Relaxed structures from a DFT study of an adlayer of atomic N on Si-terminated Mo5Si3(110)

They can include metastable forms and reference structures, such as a clean host or a free molecule. Learned potentials proposed many of the starting structures, and made any amorphous part.

A slab (Mo30N10Si24), relaxed in rev-vdW-DF2 with the first 21 atoms held:
64
Lattice="10.0396 0 0 -0.743 10.012 0 0 0 22.5" pbc="T T F"
Si 9.141 0.834 6
Si 7.344 2.503 6
Si 5.547 4.172 6
Si 3.75 5.84 6
Si 1.953 7.509 6
Si 0.156 9.178 6
Mo 6.842 0.161 7.01
Mo 1.4 1.508 7.01
Mo 3.248 3.498 7.01
Mo 7.846 4.845 7.01
Mo -0.346 6.835 7.01
Mo 4.251 8.183 7.01
Si 4.121 0.834 7.129
Si 0.527 4.172 7.129
Si 6.973 7.509 7.129
Mo 8.93 2.409 8.058
Mo 5.758 2.597 8.058
Mo 5.335 5.746 8.058
Mo 2.164 5.935 8.058
Mo 1.741 9.083 8.058
Mo 8.61 9.272 8.058
Si 0.292 7.469 9.349
Si 0.772 0.818 9.416
Si 7.432 0.804 9.36
Mo 1.426 3.351 9.432
Si 7.214 4.196 9.359
Mo 7.869 6.687 9.358
Mo 5.002 0.019 9.479
Mo 3.242 1.644 9.496
Si 3.903 4.178 9.468
Mo -0.35 4.975 9.49
Si 3.674 7.529 9.479
Mo 6.088 8.325 9.467
Mo 8.862 2.307 10.633
Mo 1.668 9.076 10.629
Mo 5.839 2.659 10.694
Mo 2.228 5.958 10.677
Mo 8.589 9.223 10.783
Mo 5.415 5.713 10.889
Mo 6.857 0.116 11.741
Mo 7.897 4.856 11.69
Mo -0.272 6.928 11.721
Mo 1.288 1.644 11.818
Mo 3.038 3.387 11.841
Si 7.279 7.386 11.792
Si 4.186 0.893 11.898
Si 0.409 4.309 11.935
Mo 4.168 8.253 11.985
N 5.791 7.115 12.624
N 4.686 2.461 12.694
N 9.782 2.822 12.677
N 2.636 9.517 12.665
N 1.913 4.795 12.784
Si 5.6 3.988 12.921
Si 9.308 0.113 13.011
Si 8.094 2.487 13.09
Si 0.978 9.053 13.093
Si 2.104 6.5 13.167
N 7.236 3.889 13.511
N 7.87 0.869 13.576
N 0.724 7.415 13.579
N 0.822 0.363 13.689
N 3.572 7.05 13.759
Si 5.016 6.143 13.887

A slab (Mo30N10Si24), relaxed in rev-vdW-DF2 with the first 21 atoms held:
64
Lattice="10.0396 0 0 -0.743 10.012 0 0 0 22.5" pbc="T T F"
Si 9.141 0.834 6
Si 7.344 2.503 6
Si 5.547 4.172 6
Si 3.75 5.84 6
Si 1.953 7.509 6
Si 0.156 9.178 6
Mo 6.842 0.161 7.01
Mo 1.4 1.508 7.01
Mo 3.248 3.498 7.01
Mo 7.846 4.845 7.01
Mo -0.346 6.835 7.01
Mo 4.251 8.183 7.01
Si 4.121 0.834 7.129
Si 0.527 4.172 7.129
Si 6.973 7.509 7.129
Mo 8.93 2.409 8.058
Mo 5.758 2.597 8.058
Mo 5.335 5.746 8.058
Mo 2.164 5.935 8.058
Mo 1.741 9.083 8.058
Mo 8.61 9.272 8.058
Si 7.428 0.817 9.28
Si 7.231 4.196 9.348
Si 0.751 0.816 9.417
Mo 1.407 3.343 9.434
Mo 7.857 6.69 9.378
Si 0.282 7.474 9.371
Si 3.659 7.547 9.415
Mo 3.227 1.65 9.48
Si 3.864 4.192 9.454
Mo -0.351 4.983 9.481
Mo 6.078 8.325 9.476
Mo 5.013 0.034 9.574
Mo 5.767 2.712 10.626
Mo 1.643 9.096 10.634
Mo 8.826 2.304 10.664
Mo 2.25 5.968 10.694
Mo 8.55 9.248 10.823
Mo 5.41 5.662 10.893
Mo 7.153 0.374 11.71
Mo 7.906 4.838 11.681
Mo -0.306 6.896 11.74
Mo 1.292 1.62 11.815
Mo 3.044 3.342 11.84
Si 7.255 7.379 11.813
Si 4.125 0.835 11.877
Si 0.403 4.281 11.933
Mo 3.973 7.914 11.97
N 5.742 7.086 12.608
N 4.705 2.367 12.663
N 9.8 2.787 12.686
N 2.689 9.407 12.673
N 1.909 4.768 12.766
Si 5.61 3.91 12.905
Si 9.386 0.031 13.125
Si 1.022 9.007 13.106
Si 8.145 2.436 13.158
Si 2.109 6.444 13.224
N 7.239 3.821 13.499
N 0.727 7.372 13.583
N 0.91 0.339 13.729
N 7.95 0.816 13.689
Si 5.051 6.076 13.91
N 3.572 6.948 13.881

A slab (Mo30N10Si24), relaxed in rev-vdW-DF2 with the first 21 atoms held:
64
Lattice="10.0396 0 0 -0.743 10.012 0 0 0 22.5" pbc="T T F"
Si 9.141 0.834 6
Si 7.344 2.503 6
Si 5.547 4.172 6
Si 3.75 5.84 6
Si 1.953 7.509 6
Si 0.156 9.178 6
Mo 6.842 0.161 7.01
Mo 1.4 1.508 7.01
Mo 3.248 3.498 7.01
Mo 7.846 4.845 7.01
Mo -0.346 6.835 7.01
Mo 4.251 8.183 7.01
Si 4.121 0.834 7.129
Si 0.527 4.172 7.129
Si 6.973 7.509 7.129
Mo 8.93 2.409 8.058
Mo 5.758 2.597 8.058
Mo 5.335 5.746 8.058
Mo 2.164 5.935 8.058
Mo 1.741 9.083 8.058
Mo 8.61 9.272 8.058
Si 0.786 0.866 9.388
Si 7.486 0.854 9.378
Mo 1.445 3.319 9.438
Si 3.843 4.159 9.388
Si 7.203 4.172 9.422
Mo 7.881 6.666 9.43
Si 0.278 7.526 9.422
Si 3.608 7.489 9.379
Mo 4.283 10.006 9.365
Mo 3.257 1.637 9.461
Mo -0.342 4.979 9.486
Mo 6.102 8.317 9.476
Mo 5.231 5.7 10.704
Mo 8.647 9.38 10.703
Mo 8.938 2.405 10.806
Mo 5.729 2.624 10.805
Mo 2.168 5.926 10.806
Mo 1.712 9.111 10.805
Mo 6.719 0.142 11.699
Mo 4.262 8.307 11.7
Mo 8.015 4.792 11.838
Mo -0.282 6.669 11.839
Si 4.162 0.796 11.914
Mo 1.48 1.453 11.881
Mo 3.309 3.422 11.882
Si 0.672 4.036 11.9
Si 6.938 7.541 11.881
N 6.435 6 12.567
N 8.437 8.157 12.567
Si 9.079 0.976 12.835
Si 3.605 5.891 12.834
Si 7.16 2.416 12.892
N 9.619 5.051 12.947
Si 2.026 7.699 12.891
N 3.095 1.787 12.967
Si 5.737 4.519 13.208
Si -0.175 8.963 13.206
N 7.51 0.834 13.529
N 3.629 7.467 13.529
N 0.453 0.564 13.689
N 4.12 4.512 13.689
N 7.099 3.781 13.868
N 0.66 7.66 13.867

A slab (Mo30N10Si24), relaxed in rev-vdW-DF2 with the first 21 atoms held:
64
Lattice="10.0396 0 0 -0.743 10.012 0 0 0 22.5" pbc="T T F"
Si 9.141 0.834 6
Si 7.344 2.503 6
Si 5.547 4.172 6
Si 3.75 5.84 6
Si 1.953 7.509 6
Si 0.156 9.178 6
Mo 6.842 0.161 7.01
Mo 1.4 1.508 7.01
Mo 3.248 3.498 7.01
Mo 7.846 4.845 7.01
Mo -0.346 6.835 7.01
Mo 4.251 8.183 7.01
Si 4.121 0.834 7.129
Si 0.527 4.172 7.129
Si 6.973 7.509 7.129
Mo 8.93 2.409 8.058
Mo 5.758 2.597 8.058
Mo 5.335 5.746 8.058
Mo 2.164 5.935 8.058
Mo 1.741 9.083 8.058
Mo 8.61 9.272 8.058
Si 0.744 0.842 9.413
Si 7.447 0.778 9.401
Mo 1.404 3.357 9.38
Si 3.864 4.202 9.414
Si 7.233 4.176 9.389
Mo 7.871 6.676 9.402
Si 0.277 7.496 9.39
Si 3.681 7.534 9.402
Mo 6.096 8.323 9.415
Mo 5.006 0.013 9.457
Mo 3.24 1.653 9.464
Mo -0.356 4.992 9.466
Mo 8.733 2.379 10.706
Mo 5.803 2.637 10.732
Mo 2.18 6.132 10.706
Mo 1.705 9.037 10.733
Mo 5.421 5.752 10.759
Mo 8.611 9.188 10.76
Mo 1.436 1.659 11.719
Mo 3.101 3.451 11.72
Si 0.418 4.273 11.76
Mo 7.813 4.918 11.805
Mo -0.419 6.863 11.805
Si 7.033 7.454 11.845
Mo 4.471 8.185 11.821
Mo 6.114 9.955 11.82
Si 3.997 0.949 11.947
N 5.545 1.403 12.612
N -0.188 2.875 12.575
N 1.768 4.979 12.574
N 2.918 9.383 12.612
Si 5.408 4.454 12.839
Si -0.133 9.295 12.839
Si 6.917 2.338 13.079
Si 2.086 7.946 13.079
Si 9.434 1.488 13.465
N 6.925 3.985 13.532
Si 3.115 5.498 13.471
N 0.444 7.816 13.532
N 0.838 0.704 13.755
N 7.851 1.09 13.753
N 4.008 4.119 13.755
N 3.399 7.106 13.756

A slab (Mo30N12Si24), relaxed in rev-vdW-DF2 with the first 21 atoms held:
66
Lattice="10.0396 0 0 -0.743 10.012 0 0 0 22.5" pbc="T T F"
Si 9.141 0.834 6
Si 7.344 2.503 6
Si 5.547 4.172 6
Si 3.75 5.84 6
Si 1.953 7.509 6
Si 0.156 9.178 6
Mo 6.842 0.161 7.01
Mo 1.4 1.508 7.01
Mo 3.248 3.498 7.01
Mo 7.846 4.845 7.01
Mo -0.346 6.835 7.01
Mo 4.251 8.183 7.01
Si 4.121 0.834 7.129
Si 0.527 4.172 7.129
Si 6.973 7.509 7.129
Mo 8.93 2.409 8.058
Mo 5.758 2.597 8.058
Mo 5.335 5.746 8.058
Mo 2.164 5.935 8.058
Mo 1.741 9.083 8.058
Mo 8.61 9.272 8.058
Mo 5.003 0.016 9.419
Si 0.807 0.846 9.403
Si 7.457 0.802 9.403
Mo 1.408 3.353 9.419
Si 3.864 4.139 9.402
Si 7.252 4.184 9.404
Mo 7.854 6.691 9.419
Si 0.269 7.477 9.403
Si 3.657 7.521 9.403
Mo 3.247 1.646 9.523
Mo -0.347 4.983 9.522
Mo 6.099 8.32 9.522
Mo 8.897 2.343 10.654
Mo 5.822 2.635 10.655
Mo 5.302 5.68 10.654
Mo 2.227 5.972 10.654
Mo 1.708 9.017 10.655
Mo 8.672 9.31 10.654
Mo 6.802 0.168 11.809
Mo 1.39 1.546 11.808
Mo 3.21 3.507 11.807
Mo 7.837 4.886 11.81
Mo -0.386 6.844 11.808
Mo 4.242 8.222 11.809
Si 4.061 0.89 11.897
Si 0.468 4.227 11.897
Si 6.913 7.564 11.897
N 5.525 1.517 12.693
N -0.05 2.72 12.693
N 1.931 4.855 12.693
N 6.395 6.058 12.692
N 8.376 8.193 12.693
N 2.801 9.396 12.693
Si 8.376 2.312 13.173
Si 5.813 3.156 13.175
Si 4.781 5.648 13.172
Si 2.219 6.494 13.174
Si 1.188 8.987 13.174
Si 8.666 9.832 13.173
N 0.95 0.263 13.634
N 8.051 0.702 13.633
N 7.394 3.6 13.632
N 4.456 4.039 13.634
N 3.8 6.937 13.631
N 0.862 7.377 13.634

A slab (Mo30N12Si24), relaxed in rev-vdW-DF2 with the first 21 atoms held:
66
Lattice="10.0396 0 0 -0.743 10.012 0 0 0 22.5" pbc="T T F"
Si 9.141 0.834 6
Si 7.344 2.503 6
Si 5.547 4.172 6
Si 3.75 5.84 6
Si 1.953 7.509 6
Si 0.156 9.178 6
Mo 6.842 0.161 7.01
Mo 1.4 1.508 7.01
Mo 3.248 3.498 7.01
Mo 7.846 4.845 7.01
Mo -0.346 6.835 7.01
Mo 4.251 8.183 7.01
Si 4.121 0.834 7.129
Si 0.527 4.172 7.129
Si 6.973 7.509 7.129
Mo 8.93 2.409 8.058
Mo 5.758 2.597 8.058
Mo 5.335 5.746 8.058
Mo 2.164 5.935 8.058
Mo 1.741 9.083 8.058
Mo 8.61 9.272 8.058
Si 7.449 0.809 9.315
Si 0.797 0.857 9.314
Si 3.855 4.148 9.313
Si 7.242 4.194 9.313
Si 0.259 7.485 9.313
Si 3.647 7.532 9.314
Mo 4.99 0.028 9.492
Mo 1.396 3.365 9.493
Mo 7.841 6.702 9.493
Mo 3.231 1.661 9.607
Mo -0.363 4.999 9.607
Mo 6.081 8.335 9.606
Mo 8.874 2.272 10.712
Mo 5.892 2.664 10.713
Mo 5.28 5.608 10.713
Mo 2.298 6.001 10.714
Mo 1.685 8.945 10.713
Mo 8.741 9.338 10.713
Mo 7.021 0.405 11.746
Mo 1.167 1.307 11.745
Mo 3.432 3.745 11.745
Mo 7.613 4.644 11.744
Mo -0.163 7.082 11.744
Mo 4.02 7.983 11.745
Si 4.088 0.864 11.908
Si 0.495 4.202 11.908
Si 6.937 7.543 11.91
N 5.521 1.532 12.708
N -0.065 2.723 12.708
N 1.929 4.869 12.708
N 6.382 6.06 12.709
N 8.374 8.206 12.707
N 2.786 9.397 12.708
Si 8.399 2.304 13.286
Si 5.823 3.133 13.288
Si 4.807 5.643 13.288
Si 2.229 6.47 13.287
Si 1.211 8.979 13.286
Si 8.674 9.808 13.286
N 0.958 0.243 13.741
N 8.072 0.696 13.741
N 7.403 3.58 13.741
N 4.478 4.034 13.74
N 3.809 6.918 13.742
N 0.884 7.37 13.741

A slab (Mo30N12Si24), relaxed in rev-vdW-DF2 with the first 21 atoms held:
66
Lattice="10.0396 0 0 -0.743 10.012 0 0 0 22.5" pbc="T T F"
Si 9.141 0.834 6
Si 7.344 2.503 6
Si 5.547 4.172 6
Si 3.75 5.84 6
Si 1.953 7.509 6
Si 0.156 9.178 6
Mo 6.842 0.161 7.01
Mo 1.4 1.508 7.01
Mo 3.248 3.498 7.01
Mo 7.846 4.845 7.01
Mo -0.346 6.835 7.01
Mo 4.251 8.183 7.01
Si 4.121 0.834 7.129
Si 0.527 4.172 7.129
Si 6.973 7.509 7.129
Mo 8.93 2.409 8.058
Mo 5.758 2.597 8.058
Mo 5.335 5.746 8.058
Mo 2.164 5.935 8.058
Mo 1.741 9.083 8.058
Mo 8.61 9.272 8.058
Si 7.258 4.176 9.293
Si 0.277 7.471 9.293
Mo 4.985 0.033 9.447
Si 0.81 0.831 9.352
Si 7.428 0.819 9.401
Si 3.88 4.136 9.352
Si 3.639 7.549 9.4
Mo 3.233 1.659 9.549
Mo 1.399 3.362 9.467
Mo 7.85 6.695 9.491
Mo 6.087 8.331 9.511
Mo -0.365 5 9.65
Mo 8.933 2.264 10.683
Mo 5.865 2.684 10.714
Mo 5.294 5.705 10.652
Mo 2.309 5.942 10.684
Mo 1.662 8.971 10.714
Mo 8.647 9.317 10.652
Mo 7.529 4.581 11.732
Mo -0.106 7.171 11.732
Mo 6.75 0.147 11.807
Mo 1.251 1.414 11.76
Mo 3.33 3.653 11.76
Mo 4.257 8.274 11.806
Si 3.955 0.989 11.948
Si 0.511 4.186 11.889
Si 6.938 7.541 11.923
N 5.49 1.541 12.685
N -0.059 2.763 12.736
N 1.889 4.86 12.736
N 6.367 6.048 12.693
N 8.384 8.221 12.693
N 2.775 9.428 12.685
Si 4.746 5.632 13.148
Si 8.679 9.868 13.149
Si 8.392 2.37 13.263
Si 5.79 3.134 13.304
Si 2.163 6.474 13.263
Si 1.208 9.012 13.304
N 8.042 0.737 13.577
N 3.766 6.944 13.577
N 0.943 0.281 13.701
N 4.438 4.044 13.701
N 7.364 3.596 13.771
N 0.864 7.408 13.771

A slab (Mo30N14Si24), relaxed in rev-vdW-DF2 with the first 21 atoms held:
68
Lattice="10.0396 0 0 -0.743 10.012 0 0 0 22.5" pbc="T T F"
Si 9.141 0.834 6
Si 7.344 2.503 6
Si 5.547 4.172 6
Si 3.75 5.84 6
Si 1.953 7.509 6
Si 0.156 9.178 6
Mo 6.842 0.161 7.01
Mo 1.4 1.508 7.01
Mo 3.248 3.498 7.01
Mo 7.846 4.845 7.01
Mo -0.346 6.835 7.01
Mo 4.251 8.183 7.01
Si 4.121 0.834 7.129
Si 0.527 4.172 7.129
Si 6.973 7.509 7.129
Mo 8.93 2.409 8.058
Mo 5.758 2.597 8.058
Mo 5.335 5.746 8.058
Mo 2.164 5.935 8.058
Mo 1.741 9.083 8.058
Mo 8.61 9.272 8.058
Si 0.804 0.826 9.322
Si 3.884 4.143 9.322
Si 7.459 0.786 9.364
Mo 1.398 3.363 9.437
Si 7.233 4.219 9.384
Si 0.233 7.493 9.385
Si 3.673 7.522 9.363
Mo 4.99 0.028 9.484
Mo -0.359 4.995 9.494
Mo 7.847 6.697 9.46
Mo 6.103 8.316 9.537
Mo 3.233 1.659 9.709
Mo 8.862 2.384 10.62
Mo 2.184 6.004 10.62
Mo 5.936 2.617 10.676
Mo 5.3 5.684 10.712
Mo 1.735 8.905 10.676
Mo 8.667 9.312 10.712
Mo 1.104 1.277 11.74
Mo 3.457 3.811 11.739
Mo 6.962 0.22 11.834
N 3.033 1.845 11.846
Mo 7.884 4.888 11.814
Mo -0.386 6.794 11.814
Mo 4.199 8.056 11.83
Si 0.508 4.189 11.868
Si 4.303 0.666 11.955
Si 6.942 7.537 12.047
N 5.604 1.516 12.719
N -0.071 2.708 12.654
N 1.943 4.878 12.653
N 6.414 5.971 12.702
N 8.464 8.18 12.702
N 2.809 9.318 12.72
N 5.781 8.615 12.838
Si 8.375 2.253 13.141
Si 2.279 6.5 13.142
Si 5.803 3.106 13.306
Si 4.816 5.597 13.295
Si 1.239 9.003 13.308
Si 8.72 9.801 13.295
N 7.412 3.58 13.571
N 0.884 7.362 13.57
N 0.993 0.243 13.797
N 8.132 0.695 13.763
N 4.48 3.998 13.796
N 3.814 6.857 13.763

A slab (Mo30N14Si24), relaxed in rev-vdW-DF2 with the first 21 atoms held:
68
Lattice="10.0396 0 0 -0.743 10.012 0 0 0 22.5" pbc="T T F"
Si 9.141 0.834 6
Si 7.344 2.503 6
Si 5.547 4.172 6
Si 3.75 5.84 6
Si 1.953 7.509 6
Si 0.156 9.178 6
Mo 6.842 0.161 7.01
Mo 1.4 1.508 7.01
Mo 3.248 3.498 7.01
Mo 7.846 4.845 7.01
Mo -0.346 6.835 7.01
Mo 4.251 8.183 7.01
Si 4.121 0.834 7.129
Si 0.527 4.172 7.129
Si 6.973 7.509 7.129
Mo 8.93 2.409 8.058
Mo 5.758 2.597 8.058
Mo 5.335 5.746 8.058
Mo 2.164 5.935 8.058
Mo 1.741 9.083 8.058
Mo 8.61 9.272 8.058
Si 7.459 0.849 9.322
Si 3.611 7.516 9.322
Si 0.788 0.86 9.36
Mo 3.23 1.661 9.419
Si 3.849 4.156 9.36
Si 7.257 4.221 9.449
Si 0.233 7.468 9.449
Mo 6.077 8.341 9.406
Mo -0.362 4.997 9.511
Mo 7.844 6.7 9.492
Mo 5.013 0.006 9.55
Mo 1.403 3.358 9.557
Mo 8.95 2.392 10.692
Mo 5.838 2.66 10.672
Mo 5.256 5.721 10.661
Mo 2.183 5.914 10.693
Mo 1.685 8.998 10.672
Mo 8.628 9.353 10.661
Mo 7.062 0.465 11.746
Si 4.042 0.907 11.732
Mo 3.964 7.941 11.747
Mo 1.379 1.366 11.808
Mo 3.388 3.53 11.807
Si 6.741 7.724 11.865
Mo 7.859 4.907 11.983
Mo -0.406 6.818 11.983
Si 0.643 4.064 12.09
N 5.528 8.85 12.483
N 6.324 6.211 12.557
N 8.218 8.251 12.558
N 2.855 0.108 12.719
N 4.751 2.15 12.719
N 9.131 3.491 12.714
N 1.099 5.654 12.714
N 1.815 2.975 12.834
Si 8.9 1.815 13.205
Si 5.308 4.976 13.195
Si 2.754 6.007 13.205
Si -0.666 9.357 13.195
Si 6.242 2.473 13.458
Si 1.901 8.609 13.457
N 7.361 1.277 13.74
N 3.176 7.582 13.74
N 0.158 0.919 13.781
N 6.618 4.058 13.764
N 3.744 4.779 13.781
N 0.348 8.118 13.763

A slab (Mo30N14Si24), relaxed in rev-vdW-DF2 with the first 21 atoms held:
68
Lattice="10.0396 0 0 -0.743 10.012 0 0 0 22.5" pbc="T T F"
Si 9.141 0.834 6
Si 7.344 2.503 6
Si 5.547 4.172 6
Si 3.75 5.84 6
Si 1.953 7.509 6
Si 0.156 9.178 6
Mo 6.842 0.161 7.01
Mo 1.4 1.508 7.01
Mo 3.248 3.498 7.01
Mo 7.846 4.845 7.01
Mo -0.346 6.835 7.01
Mo 4.251 8.183 7.01
Si 4.121 0.834 7.129
Si 0.527 4.172 7.129
Si 6.973 7.509 7.129
Mo 8.93 2.409 8.058
Mo 5.758 2.597 8.058
Mo 5.335 5.746 8.058
Mo 2.164 5.935 8.058
Mo 1.741 9.083 8.058
Mo 8.61 9.272 8.058
Si 7.476 0.786 9.321
Si 0.8 0.857 9.306
Si 3.853 4.144 9.306
Si 3.676 7.503 9.322
Si 7.25 4.212 9.377
Si 0.242 7.476 9.377
Mo 4.978 0.039 9.486
Mo 1.389 3.372 9.46
Mo -0.363 4.997 9.522
Mo 7.832 6.711 9.459
Mo 3.227 1.664 9.701
Mo 6.094 8.325 9.698
Mo 5.885 2.646 10.648
Mo 1.703 8.954 10.648
Mo 8.876 2.358 10.652
Mo 5.317 5.557 10.719
Mo 2.21 5.992 10.651
Mo 8.797 9.303 10.719
Mo 7.08 0.435 11.744
Mo 1.115 1.293 11.745
Mo 3.441 3.799 11.743
Mo 3.996 7.926 11.744
N 3.05 1.828 11.843
Mo 7.878 4.795 11.82
Mo -0.296 6.804 11.82
N 5.92 8.486 11.839
Si 0.502 4.195 11.931
Si 4.321 0.649 11.961
Si 7.18 7.315 11.99
N 5.618 1.526 12.719
N -0.054 2.693 12.714
N 1.958 4.86 12.714
N 6.395 5.955 12.72
N 8.479 8.199 12.719
N 2.8 9.303 12.72
Si 8.393 2.26 13.21
Si 2.272 6.481 13.209
Si 5.817 3.133 13.268
Si 4.814 5.607 13.309
Si 1.211 8.986 13.267
Si 8.709 9.801 13.309
N 7.425 3.583 13.621
N 0.881 7.349 13.619
N 0.987 0.236 13.795
N 8.099 0.673 13.768
N 4.486 4.003 13.794
N 3.832 6.891 13.768

A slab (Mo30N15Si24), relaxed in rev-vdW-DF2 with the first 21 atoms held:
69
Lattice="10.0396 0 0 -0.743 10.012 0 0 0 22.5" pbc="T T F"
Si 9.141 0.834 6
Si 7.344 2.503 6
Si 5.547 4.172 6
Si 3.75 5.84 6
Si 1.953 7.509 6
Si 0.156 9.178 6
Mo 6.842 0.161 7.01
Mo 1.4 1.508 7.01
Mo 3.248 3.498 7.01
Mo 7.846 4.845 7.01
Mo -0.346 6.835 7.01
Mo 4.251 8.183 7.01
Si 4.121 0.834 7.129
Si 0.527 4.172 7.129
Si 6.973 7.509 7.129
Mo 8.93 2.409 8.058
Mo 5.758 2.597 8.058
Mo 5.335 5.746 8.058
Mo 2.164 5.935 8.058
Mo 1.741 9.083 8.058
Mo 8.61 9.272 8.058
Si 7.452 0.811 9.369
Si 0.799 0.855 9.379
Si 3.858 4.149 9.369
Si 7.244 4.192 9.378
Si 0.264 7.486 9.369
Si 3.65 7.53 9.379
Mo 3.263 1.633 9.511
Mo 1.432 3.335 9.473
Mo -0.331 4.971 9.51
Mo 7.878 6.673 9.473
Mo 6.114 8.308 9.511
Mo 4.283 10.01 9.473
Mo 8.877 2.358 10.671
Mo 5.809 2.652 10.674
Mo 5.284 5.695 10.671
Mo 2.215 5.989 10.674
Mo 1.69 9.033 10.671
Mo 8.66 9.327 10.674
Mo 6.971 0.243 11.825
Mo 1.339 1.392 11.849
Mo 3.378 3.58 11.825
Mo 7.783 4.728 11.846
Mo -0.217 6.916 11.825
Mo 4.189 8.066 11.847
Si 4.167 0.791 11.961
Si 0.573 4.129 11.961
Si 7.018 7.466 11.96
N 5.64 1.516 12.644
N -0.052 2.605 12.639
N 2.046 4.853 12.644
N 6.394 5.942 12.64
N 8.491 8.191 12.642
N 2.8 9.28 12.64
N 2.994 1.883 12.699
N 9.439 5.22 12.698
N 5.846 8.557 12.698
Si 8.415 2.218 13.25
Si 4.821 5.556 13.249
Si 5.894 3.109 13.265
Si 2.3 6.445 13.265
Si 1.227 8.893 13.25
Si 8.746 9.783 13.264
N 1.019 0.168 13.752
N 8.142 0.631 13.767
N 7.464 3.505 13.751
N 4.548 3.969 13.767
N 3.87 6.843 13.75
N 0.954 7.306 13.767

A slab (Mo30N15Si24), relaxed in rev-vdW-DF2 with the first 21 atoms held:
69
Lattice="10.0396 0 0 -0.743 10.012 0 0 0 22.5" pbc="T T F"
Si 9.141 0.834 6
Si 7.344 2.503 6
Si 5.547 4.172 6
Si 3.75 5.84 6
Si 1.953 7.509 6
Si 0.156 9.178 6
Mo 6.842 0.161 7.01
Mo 1.4 1.508 7.01
Mo 3.248 3.498 7.01
Mo 7.846 4.845 7.01
Mo -0.346 6.835 7.01
Mo 4.251 8.183 7.01
Si 4.121 0.834 7.129
Si 0.527 4.172 7.129
Si 6.973 7.509 7.129
Mo 8.93 2.409 8.058
Mo 5.758 2.597 8.058
Mo 5.335 5.746 8.058
Mo 2.164 5.935 8.058
Mo 1.741 9.083 8.058
Mo 8.61 9.272 8.058
Si 7.446 0.8 9.313
Si 0.807 0.86 9.312
Si 3.851 4.139 9.312
Si 7.252 4.196 9.312
Si 0.257 7.476 9.313
Si 3.657 7.535 9.312
Mo 4.974 0.043 9.487
Mo 1.379 3.38 9.487
Mo 7.825 6.717 9.487
Mo 3.236 1.657 9.677
Mo -0.358 4.994 9.676
Mo 6.087 8.331 9.675
Mo 8.882 2.263 10.684
Mo 5.901 2.655 10.685
Mo 5.288 5.599 10.685
Mo 2.307 5.993 10.685
Mo 1.693 8.938 10.685
Mo 8.752 9.33 10.685
Mo 7.078 0.426 11.758
Mo 1.152 1.253 11.757
N 3.079 1.802 11.818
Mo 3.485 3.765 11.757
Mo 7.598 4.59 11.757
N 9.525 5.139 11.817
Mo -0.11 7.102 11.757
Mo 4.003 7.927 11.757
N 5.931 8.476 11.816
Si 4.341 0.63 11.977
Si 0.748 3.967 11.978
Si 7.193 7.304 11.977
N 5.627 1.53 12.73
N -0.055 2.619 12.73
N 2.033 4.867 12.73
N 6.391 5.955 12.73
N 8.478 8.205 12.729
N 2.796 9.294 12.729
Si 8.405 2.264 13.296
Si 5.863 3.131 13.297
Si 4.812 5.602 13.296
Si 2.269 6.468 13.296
Si 1.218 8.939 13.296
Si 8.715 9.806 13.296
N 1.001 0.223 13.772
N 8.094 0.654 13.771
N 7.446 3.56 13.772
N 4.5 3.992 13.772
N 3.852 6.898 13.771
N 0.905 7.33 13.772

A slab (Mo30N15Si24), relaxed in rev-vdW-DF2 with the first 21 atoms held:
69
Lattice="10.0396 0 0 -0.743 10.012 0 0 0 22.5" pbc="T T F"
Si 9.141 0.834 6
Si 7.344 2.503 6
Si 5.547 4.172 6
Si 3.75 5.84 6
Si 1.953 7.509 6
Si 0.156 9.178 6
Mo 6.842 0.161 7.01
Mo 1.4 1.508 7.01
Mo 3.248 3.498 7.01
Mo 7.846 4.845 7.01
Mo -0.346 6.835 7.01
Mo 4.251 8.183 7.01
Si 4.121 0.834 7.129
Si 0.527 4.172 7.129
Si 6.973 7.509 7.129
Mo 8.93 2.409 8.058
Mo 5.758 2.597 8.058
Mo 5.335 5.746 8.058
Mo 2.164 5.935 8.058
Mo 1.741 9.083 8.058
Mo 8.61 9.272 8.058
Si 0.792 0.795 9.314
Si 3.915 4.159 9.315
Si 7.48 0.813 9.384
Mo 1.418 3.345 9.436
Si 7.242 4.214 9.367
Si 0.239 7.484 9.365
Si 3.65 7.5 9.39
Mo 4.29 9.999 9.44
Mo -0.332 4.969 9.526
Mo 7.857 6.689 9.49
Mo 6.103 8.319 9.524
Mo 3.241 1.654 9.739
Mo 8.911 2.371 10.707
Mo 5.917 2.635 10.677
Mo 5.28 5.717 10.714
Mo 2.198 5.96 10.708
Mo 1.714 8.923 10.675
Mo 8.642 9.329 10.715
N 2.099 2.716 11.236
Si 4.287 0.683 11.847
Mo 1.205 1.084 11.827
Mo 3.659 3.727 11.827
Mo 7.838 4.734 11.821
Mo -0.231 6.854 11.818
Mo 6.951 0.253 11.851
Mo 4.181 8.086 11.868
Si 6.985 7.501 11.988
Si 0.55 4.151 12.128
N 5.547 1.504 12.743
N 0.006 2.567 12.695
N 2.09 4.809 12.697
N 6.45 5.96 12.674
N 8.482 8.146 12.675
N 2.813 9.374 12.74
N 9.42 5.237 12.844
N 5.821 8.581 12.766
Si 5.935 3.107 13.239
Si 1.242 8.865 13.235
Si 8.445 2.212 13.259
Si 4.902 5.641 13.349
Si 2.323 6.432 13.259
Si 8.681 9.714 13.35
N 0.993 0.137 13.723
N 4.585 4.007 13.726
N 8.124 0.638 13.808
N 7.483 3.494 13.764
N 3.871 6.87 13.805
N 0.975 7.296 13.769
